Relaxed structures: Fm-3m HfN(100) on Fm-3m TaN(100)

5 cells of HfN(100) on 5 of TaN(100), with [03-1] along [01-3]; the film is strained by −2.8% and −2.8% in the plane and +1.0% along its normal. The learned potential PET-MAD placed the film on the substrate, for up to three pairs of terminations. DFT then relaxed up to 6 Å on each side of the interface, with the rest of the substrate held and the rest of the film rigid, and the same atoms of each slab alone.

The interface (30 Hf, 60 N and 30 Ta atoms), relaxed in r2SCAN+rVV10:
120
Lattice="3.1032 6.2063 0 -6.2063 3.1032 0 0 0 40.32" pbc="T T F"
N -3.381 3.003 7.284
N -0.277 3.003 7.284
N -3.381 6.106 7.284
N -0.277 6.106 7.284
N 2.826 6.106 7.284
Ta -1.831 1.448 7.645
Ta -4.934 4.551 7.645
Ta -1.831 4.551 7.645
Ta 1.272 4.551 7.645
Ta -1.831 7.654 7.645
Ta -3.341 3.025 9.57
Ta -0.238 3.025 9.57
Ta -3.341 6.128 9.57
Ta -0.238 6.128 9.57
Ta 2.865 6.128 9.57
N -1.789 1.476 9.821
N -4.892 4.58 9.821
N -1.789 4.58 9.821
N 1.314 4.58 9.821
N -1.789 7.683 9.821
N -3.404 3.011 11.825
N -0.301 3.011 11.825
N -3.404 6.114 11.825
N -0.301 6.114 11.825
N 2.802 6.114 11.825
Ta -1.844 1.462 12.036
Ta -4.947 4.565 12.036
Ta -1.844 4.565 12.036
Ta 1.259 4.565 12.036
Ta -1.844 7.668 12.036
Ta -0.022 0.123 14.01
Ta -3.114 3.23 14.032
Ta 0 3.24 14.028
Ta -3.14 6.349 14.029
Ta -0.016 6.354 14.022
N -1.582 4.785 14.315
N -1.593 1.683 14.413
N -4.685 4.778 14.393
N 1.506 4.777 14.419
N -1.585 7.867 14.398
N -0.062 0.095 16.093
N -3.146 3.196 16.346
N -0.063 3.24 16.347
N -3.172 6.241 16.364
N -0.129 6.29 16.367
Ta -1.631 4.708 16.513
Ta -1.591 1.593 16.619
Ta -4.794 4.692 16.628
Ta 1.522 4.79 16.626
Ta -1.669 7.891 16.621
Ta -3.269 3.139 18.566
Ta -0.06 3.058 18.569
N -1.613 4.759 18.559
Ta 0.072 6.322 18.566
Ta -3.194 6.451 18.558
Ta -0.061 0.094 18.804
N -1.609 1.704 19.138
N 1.403 4.746 19.103
N -4.628 4.75 19.057
N -1.6 7.769 19.102
Hf -1.898 2.538 21.25
Hf 0.547 4.449 21.232
Hf -3.827 4.954 21.174
Hf -1.384 6.897 21.239
N -1.639 4.722 21.618
Hf -0.09 0.058 21.734
N 0.251 2.229 21.704
N -4.118 2.833 21.712
N 0.834 6.594 21.698
N -3.525 7.181 21.691
N -1.94 2.541 23.818
N 0.531 4.412 23.822
Hf -1.642 4.714 23.829
N -3.811 5.013 23.84
N -1.341 6.885 23.82
N -0.089 0.056 23.895
Hf 0.229 2.259 23.886
Hf -4.093 2.848 23.887
Hf 0.811 6.58 23.886
Hf -3.508 7.162 23.886
Hf -0.088 0.058 26.137
N 0.224 2.232 26.217
Hf -1.95 2.547 26.158
N -4.121 2.851 26.219
Hf 0.527 4.402 26.157
N -1.639 4.713 26.19
Hf -3.805 5.024 26.164
N 0.843 6.575 26.216
Hf -1.328 6.879 26.158
N -3.501 7.194 26.216
N -0.086 0.058 28.476
Hf 0.224 2.231 28.476
N -1.948 2.541 28.476
Hf -4.121 2.851 28.476
N 0.534 4.403 28.476
Hf -1.638 4.713 28.476
N -3.81 5.023 28.476
Hf 0.844 6.575 28.476
N -1.328 6.885 28.476
Hf -3.5 7.196 28.476
Hf -0.086 0.057 30.751
N 0.226 2.23 30.758
Hf -1.948 2.54 30.751
N -4.119 2.85 30.758
Hf 0.535 4.402 30.751
N -1.636 4.712 30.758
Hf -3.81 5.022 30.751
N 0.846 6.574 30.758
Hf -1.327 6.884 30.751
N -3.498 7.195 30.758
Hf 0.227 2.231 32.927
Hf -4.117 2.852 32.927
Hf -1.634 4.714 32.927
Hf 0.848 6.576 32.927
Hf -3.496 7.196 32.927
N -0.083 0.059 33.161
N -1.945 2.541 33.161
N 0.538 4.403 33.161
N -3.806 5.024 33.161
N -1.324 6.886 33.161

The strained slab of Fm-3m HfN(100) alone (30 Hf and 30 N atoms), relaxed in r2SCAN+rVV10:
60
Lattice="3.1032 6.2063 0 -6.2063 3.1032 0 0 0 25.6" pbc="T T F"
N -0.281 2.059 7.047
N -4.626 2.68 7.047
N -2.143 4.542 7.047
N 0.339 6.404 7.047
N -4.005 7.024 7.047
Hf -2.454 2.369 7.181
Hf 0.029 4.231 7.181
Hf -4.316 4.852 7.181
Hf 2.511 6.093 7.181
Hf -1.833 6.714 7.181
N -2.453 2.37 9.289
N 0.029 4.232 9.289
N -4.315 4.852 9.289
N 2.512 6.093 9.289
N -1.833 6.714 9.289
Hf -0.281 2.059 9.445
Hf -4.626 2.68 9.445
Hf -2.143 4.542 9.445
Hf 0.339 6.404 9.445
Hf -4.005 7.024 9.445
Hf -2.453 2.37 11.597
Hf 0.03 4.232 11.597
Hf -4.315 4.852 11.597
Hf 2.512 6.094 11.597
Hf -1.832 6.714 11.597
N -0.281 2.06 11.727
N -4.625 2.68 11.727
N -2.143 4.542 11.727
N 0.34 6.404 11.727
N -4.004 7.025 11.727
Hf -0.28 2.06 13.935
N -2.453 2.37 13.935
Hf -4.625 2.68 13.935
N 0.03 4.232 13.935
Hf -2.142 4.542 13.935
N -4.314 4.852 13.935
N 2.513 6.094 13.935
Hf 0.34 6.404 13.935
N -1.832 6.714 13.935
Hf -4.004 7.025 13.935
N -0.279 2.059 16.216
Hf -2.452 2.369 16.209
N -4.623 2.68 16.216
Hf 0.031 4.231 16.209
N -2.14 4.541 16.216
Hf -4.314 4.852 16.209
Hf 2.513 6.093 16.209
N 0.342 6.403 16.216
Hf -1.831 6.713 16.209
N -4.002 7.024 16.216
Hf -0.277 2.06 18.386
Hf -4.621 2.681 18.386
Hf -2.138 4.543 18.386
Hf 0.344 6.405 18.386
Hf -4 7.025 18.386
N -2.449 2.37 18.619
N 0.034 4.232 18.619
N -4.311 4.853 18.619
N 2.516 6.094 18.619
N -1.828 6.715 18.619
